Relaxed point defects in SrNbO3 (Pnma)

Each is one defect in a periodic cell, named by the atoms that it adds and removes. Nearby atoms may have rearranged, and its site needn't be the most stable one. Unless it was free, the lattice is the bulk crystal's, which may come from another functional.

One interstitial S atom (Nb16O48SSr16), relaxed in r2SCAN with the lattice free:
81
Lattice="-0.1086 -0.0034 11.4742 -5.6876 8.0393 -5.6852 0.1955 -16.0838 -22.9436" pbc="T T T"
O -4.221 -8.104 -24.398
Sr -2.72 -10.145 -23.003
O -5.356 -6.039 -22.779
O -4.007 -8.263 -21.562
O -1.312 -12.129 -21.499
Sr 0.161 -14.13 -20.033
Nb -2.702 -8.089 -20.005
Sr -5.408 -6.031 -19.984
O -2.597 -10.091 -19.86
O -4.233 -8.076 -18.656
O -1.305 -12.294 -18.62
O -4.158 -4.068 -18.578
Nb 0.097 -12.033 -17.168
Sr -2.777 -10.116 -17.067
Sr -2.781 -6.007 -17.054
O -5.488 -6.066 -17.008
O -4.164 -8.181 -15.75
O -1.322 -11.78 -15.702
O -4.198 -3.95 -15.702
O -1.334 -8.002 -15.556
Sr 0.017 -10.103 -14.306
O -2.905 -6.043 -14.264
Nb -2.778 -3.965 -14.281
O -2.758 -10.128 -14.203
Nb -2.814 -8.096 -14.244
S -4.246 -0.448 -12.975
O -1.34 -12.282 -12.89
O -4.232 -3.924 -12.847
O -1.477 -8.034 -12.727
Nb 0.069 -12.113 -11.457
O 0.02 -10.093 -11.481
Sr -2.804 -6.059 -11.45
Nb 0.09 -8.077 -11.426
Sr -2.706 -2.136 -11.32
O -5.505 1.997 -11.225
O -1.349 -4.037 -9.973
O -4.245 -3.833 -9.967
O -4.29 -0.26 -9.931
O -1.221 -8.106 -9.845
Sr -0.117 -10.309 -8.663
O -2.923 -6.065 -8.734
Nb -2.853 -0.053 -8.558
Sr -0.1 -6.095 -8.547
Nb -2.815 -4.045 -8.533
O -2.658 -2.045 -8.404
O -4.364 -0.048 -7.182
O -1.405 -4.276 -7.113
O -4.302 3.99 -7.127
O -1.588 -7.816 -6.952
Sr -2.968 2.006 -5.928
O -0.308 -10.069 -5.747
Nb 0.039 -4.049 -5.727
Nb -0.111 -8.062 -5.578
Sr -2.79 -1.985 -5.597
O -4.066 0.079 -4.462
O -1.425 -4.15 -4.265
O -4.26 3.967 -4.27
Nb -2.679 0.317 -2.999
O -2.601 -2.033 -2.949
Sr -0.02 -2.016 -2.86
Nb -2.824 3.762 -2.869
Sr -0.085 -6.032 -2.827
Sr -5.643 5.94 -2.763
O -3.595 2.016 -2.17
O -1.377 0.251 -1.461
O -1.492 -4.113 -1.369
O -4.336 4.224 -1.355
O -0.055 -6.065 0.028
Nb -0.038 -4.059 0.028
O -0.098 -2.034 -0.046
Nb -0.022 -0.015 -0.003
Sr -2.906 1.937 0.123
Nb -5.739 8.031 0.054
O -1.485 -0.019 1.464
O -4.364 4.214 1.494
O -3.118 1.969 2.792
Nb -2.959 3.988 2.907
O -1.556 0.192 4.381
O -0.255 -2.041 5.602
O -1.325 -0.255 7.227
O -2.114 2.044 7.714
